Relaxed structures: Fd-3m ZnFe2O4(110) on Fd-3m Mg2GeO4(110)

1 cell of ZnFe2O4(110) on 1 of Mg2GeO4(110), with [1-10] along [1-10]; the film is strained by −1.8% and −2.7% in the plane and +1.7% along its normal. The learned potential PET-MAD placed the film on the substrate, for up to three pairs of terminations. DFT then relaxed up to 6 Å on each side of the interface, with the rest of the substrate held and the rest of the film rigid, and the same atoms of each slab alone.

The interface (32 Fe, 14 Ge, 28 Mg, 120 O and 16 Zn atoms), relaxed in r2SCAN+rVV10:
210
Lattice="5.813 0 0 0 8.2208 0 0 0 57.6" pbc="T T F"
O 2.907 1.043 6.534
O 2.904 5.51 6.622
Mg 2.905 7.395 6.561
Ge 2.905 2.056 7.915
Mg 1.589 5.014 7.936
Mg 4.221 5.012 7.935
O 1.411 7.191 7.937
O 4.403 7.188 7.936
O 1.477 3.071 8.019
O 4.332 3.071 8.021
Ge 0 8.011 8.406
Mg 5.812 3.098 9.313
O 5.811 5.191 9.341
O 2.906 0.982 9.449
Mg 2.905 7.173 9.445
O -0.001 1.071 9.524
O 2.906 5.163 9.494
Mg 1.488 1.073 10.915
Mg 4.324 1.074 10.915
O 1.438 3.105 10.909
O 4.374 3.105 10.909
Ge 2.906 4.101 10.9
Ge 5.811 6.112 10.883
O 1.418 7.195 10.858
O 4.393 7.195 10.858
O 0 1.03 12.351
O 2.907 1.026 12.351
Mg 0 3.083 12.354
O 0 5.136 12.357
O 2.907 5.14 12.357
Mg 2.907 7.193 12.354
Ge 0 0 13.807
Ge 2.907 2.055 13.807
O 1.45 3.085 13.807
O 4.362 3.085 13.807
Mg 1.453 5.138 13.807
Mg 4.36 5.138 13.807
O 1.456 7.191 13.807
O 4.357 7.191 13.807
O 0 1.03 15.263
O 2.907 1.026 15.263
Mg 0 3.083 15.26
O 0 5.136 15.258
O 2.907 5.14 15.258
Mg 2.907 7.193 15.26
Mg 1.453 1.028 16.714
Mg 4.36 1.028 16.714
O 1.45 3.081 16.714
O 4.362 3.081 16.714
Ge 2.907 4.11 16.714
Ge 0 6.166 16.714
O 1.456 7.195 16.714
O 4.357 7.195 16.714
O 0 1.03 18.164
O 2.907 1.026 18.164
Mg 0 3.083 18.167
O 0 5.136 18.169
O 2.907 5.14 18.169
Mg 2.907 7.193 18.167
Ge 0 0 19.62
Ge 2.907 2.055 19.62
O 1.45 3.085 19.62
O 4.362 3.085 19.62
Mg 1.453 5.138 19.62
Mg 4.36 5.138 19.62
O 1.456 7.191 19.62
O 4.357 7.191 19.62
O 0 1.03 21.076
O 2.907 1.026 21.076
Mg 0 3.083 21.073
O 0 5.136 21.07
O 2.907 5.14 21.07
Mg 2.907 7.193 21.073
Mg 1.453 1.024 22.52
Mg 4.36 1.024 22.52
O 1.454 3.083 22.526
O 4.359 3.083 22.526
Ge 2.907 4.108 22.519
Ge 0 6.161 22.522
O 1.453 7.187 22.527
O 4.36 7.187 22.527
O 0 1.026 23.961
O 2.907 1.024 23.957
Mg 0 3.094 23.982
O 0 5.144 23.976
O 2.907 5.11 23.981
Mg 2.907 7.173 23.992
Ge 2.907 2.068 25.393
O 1.434 3.073 25.445
O 4.379 3.073 25.445
Mg 1.455 5.131 25.444
Mg 4.357 5.131 25.444
O 1.459 7.173 25.434
O 4.354 7.173 25.434
Ge 0 8.161 25.367
O 0.001 0.919 26.832
O 2.907 1.115 26.833
O 0 4.93 26.903
O 2.906 5.26 26.919
Mg 2.906 7.391 26.948
Fe 5.812 2.828 26.987
O 1.311 3.119 28.422
O 4.5 3.119 28.421
Fe 1.464 5.139 28.367
Fe 4.347 5.139 28.367
Zn 2.905 2.037 28.535
O 1.576 7.09 28.476
O 4.234 7.09 28.477
Zn 5.812 8.159 28.559
O 5.812 5.059 29.747
O 2.905 5.123 29.756
Fe 2.905 7.138 29.924
Fe 5.811 3.095 29.962
O 2.904 0.929 30.106
O 5.811 1.09 30.101
O 1.342 2.994 31.44
O 4.467 2.995 31.44
Zn 2.905 4.141 31.444
Zn 5.811 6.075 31.431
O 1.563 7.221 31.441
O 4.245 7.221 31.441
Fe 1.451 0.991 31.465
Fe 4.358 0.992 31.465
O 2.905 0.859 32.867
O 5.811 1.136 32.866
Fe 5.811 3.054 32.962
Fe 2.904 7.163 32.96
O 5.81 4.97 33.055
O 2.905 5.246 33.056
Zn 2.905 1.996 34.467
O 1.363 3.189 34.467
O 4.446 3.189 34.465
Fe 1.451 5.109 34.467
Fe 4.357 5.108 34.467
O 1.54 7.027 34.466
O 4.268 7.027 34.466
Zn 5.81 8.219 34.465
O 5.811 4.97 35.878
O 2.904 5.247 35.876
Fe 5.811 3.053 35.97
Fe 2.904 7.164 35.973
O 2.904 0.86 36.066
O 5.811 1.135 36.067
Fe 1.45 0.998 37.478
Fe 4.358 0.998 37.477
O 1.362 2.916 37.477
O 4.446 2.916 37.477
Zn 2.904 4.108 37.476
Zn 5.811 6.106 37.478
O 1.54 7.299 37.476
O 4.27 7.3 37.477
O 2.905 0.859 38.889
O 5.811 1.136 38.887
Fe 5.811 3.054 38.984
Fe 2.904 7.163 38.981
O 5.81 4.97 39.077
O 2.905 5.246 39.077
Zn 2.905 1.996 40.488
O 1.363 3.189 40.488
O 4.446 3.189 40.487
Fe 1.451 5.109 40.488
Fe 4.357 5.108 40.488
O 1.54 7.027 40.488
O 4.268 7.027 40.488
Zn 5.81 8.219 40.487
O 5.811 4.97 41.899
O 2.904 5.247 41.898
Fe 5.811 3.053 41.992
Fe 2.904 7.164 41.994
O 2.904 0.86 42.087
O 5.811 1.135 42.088
Fe 1.45 0.998 43.499
Fe 4.358 0.998 43.499
O 1.362 2.916 43.498
O 4.446 2.916 43.499
Zn 2.904 4.108 43.497
Zn 5.811 6.106 43.499
O 1.54 7.299 43.498
O 4.27 7.3 43.499
O 2.905 0.859 44.91
O 5.811 1.136 44.909
Fe 5.811 3.054 45.005
Fe 2.904 7.163 45.003
O 5.81 4.97 45.098
O 2.905 5.246 45.099
Zn 2.905 2.085 46.426
Zn 5.81 0.04 46.499
O 1.302 3.15 46.494
O 4.507 3.149 46.494
Fe 1.467 5.077 46.468
Fe 4.342 5.077 46.469
O 1.547 7.062 46.465
O 4.26 7.062 46.464
O 5.811 5.019 47.803
O 2.904 5.226 47.832
Fe 2.904 7.157 47.88
O 2.903 0.876 47.976
Fe 0 3.109 48.127
O 0.001 1.074 48.217
Zn 5.81 6.309 49.133
Fe 4.234 1.126 49.349
Fe 1.575 1.124 49.354
O 1.397 2.948 49.418
O 4.415 2.949 49.416
O 1.529 7.343 49.386
O 4.281 7.347 49.381
Zn 2.906 4.151 49.743
Fe 2.909 7.107 50.726
O 2.906 0.771 50.764
O 2.918 5.423 51.166

The strained slab of Fd-3m ZnFe2O4(110) alone (32 Fe, 64 O and 16 Zn atoms), relaxed in r2SCAN+rVV10:
112
Lattice="5.813 0 0 0 8.2208 0 0 0 38.4" pbc="T T F"
O 5.812 1.257 7.008
Fe 5.811 2.975 7.288
O 5.811 4.902 7.328
Zn 5.811 0.082 8.476
O 1.359 3.182 8.685
O 4.449 3.182 8.684
Fe 1.338 5.264 8.703
Fe 4.47 5.264 8.703
O 1.509 7.098 8.717
O 4.299 7.098 8.716
Zn 2.904 2.236 9.048
O 2.904 5.121 9.923
Fe 2.904 7.204 10.003
O 5.81 5.046 10.107
Fe 5.81 3.054 10.221
O 2.904 0.915 10.345
O 5.81 1.075 10.295
Fe 1.432 0.952 11.693
Fe 4.375 0.952 11.693
O 1.358 2.982 11.668
O 4.449 2.982 11.667
Zn 2.904 4.175 11.652
Zn 5.81 6.142 11.729
O 1.584 7.22 11.664
O 4.223 7.22 11.664
O 2.904 0.853 13.087
O 5.81 1.13 13.085
Fe 5.81 3.048 13.182
Fe 2.903 7.157 13.179
O 5.81 4.965 13.275
O 2.904 5.24 13.275
Zn 2.904 1.99 14.686
O 1.363 3.184 14.686
O 4.445 3.183 14.685
Fe 1.451 5.103 14.686
Fe 4.356 5.102 14.686
O 1.539 7.021 14.686
O 4.268 7.021 14.686
Zn 5.809 8.213 14.685
O 5.81 4.964 16.097
O 2.903 5.241 16.096
Fe 5.81 3.047 16.19
Fe 2.904 7.158 16.192
O 2.903 0.854 16.285
O 5.81 1.129 16.286
Fe 1.45 0.992 17.697
Fe 4.357 0.992 17.697
O 1.361 2.91 17.696
O 4.445 2.91 17.697
Zn 2.903 4.103 17.695
Zn 5.81 6.101 17.697
O 1.539 7.294 17.696
O 4.269 7.294 17.697
O 2.904 0.853 19.108
O 5.81 1.13 19.107
Fe 5.81 3.048 19.203
Fe 2.903 7.157 19.201
O 5.81 4.965 19.296
O 2.904 5.24 19.297
Zn 2.904 1.99 20.708
O 1.363 3.184 20.708
O 4.445 3.183 20.706
Fe 1.451 5.103 20.708
Fe 4.356 5.102 20.708
O 1.539 7.021 20.707
O 4.268 7.021 20.707
Zn 5.809 8.213 20.706
O 5.81 4.964 22.119
O 2.903 5.241 22.118
Fe 5.81 3.047 22.211
Fe 2.904 7.158 22.214
O 2.903 0.854 22.307
O 5.81 1.129 22.308
Fe 1.45 0.992 23.719
Fe 4.357 0.992 23.718
O 1.361 2.91 23.718
O 4.445 2.91 23.718
Zn 2.903 4.103 23.717
Zn 5.81 6.101 23.719
O 1.539 7.294 23.717
O 4.269 7.294 23.718
O 2.904 0.853 25.13
O 5.81 1.13 25.128
Fe 5.81 3.048 25.225
Fe 2.903 7.157 25.222
O 5.81 4.965 25.318
O 2.904 5.24 25.318
Zn 2.904 2.079 26.645
Zn 5.809 0.034 26.718
O 1.301 3.144 26.714
O 4.506 3.143 26.714
Fe 1.466 5.071 26.688
Fe 4.341 5.071 26.689
O 1.546 7.056 26.684
O 4.259 7.056 26.683
O 5.81 5.013 28.023
O 2.903 5.22 28.051
Fe 2.903 7.151 28.099
O 2.902 0.87 28.196
Fe -0.001 3.103 28.346
O 0 1.068 28.436
Zn 5.809 6.303 29.352
Fe 1.574 1.118 29.573
Fe 4.234 1.121 29.569
O 1.396 2.942 29.637
O 4.414 2.943 29.635
O 1.528 7.337 29.606
O 4.28 7.341 29.6
Zn 2.905 4.145 29.963
Fe 2.908 7.101 30.946
O 2.905 0.765 30.984
O 2.917 5.418 31.385
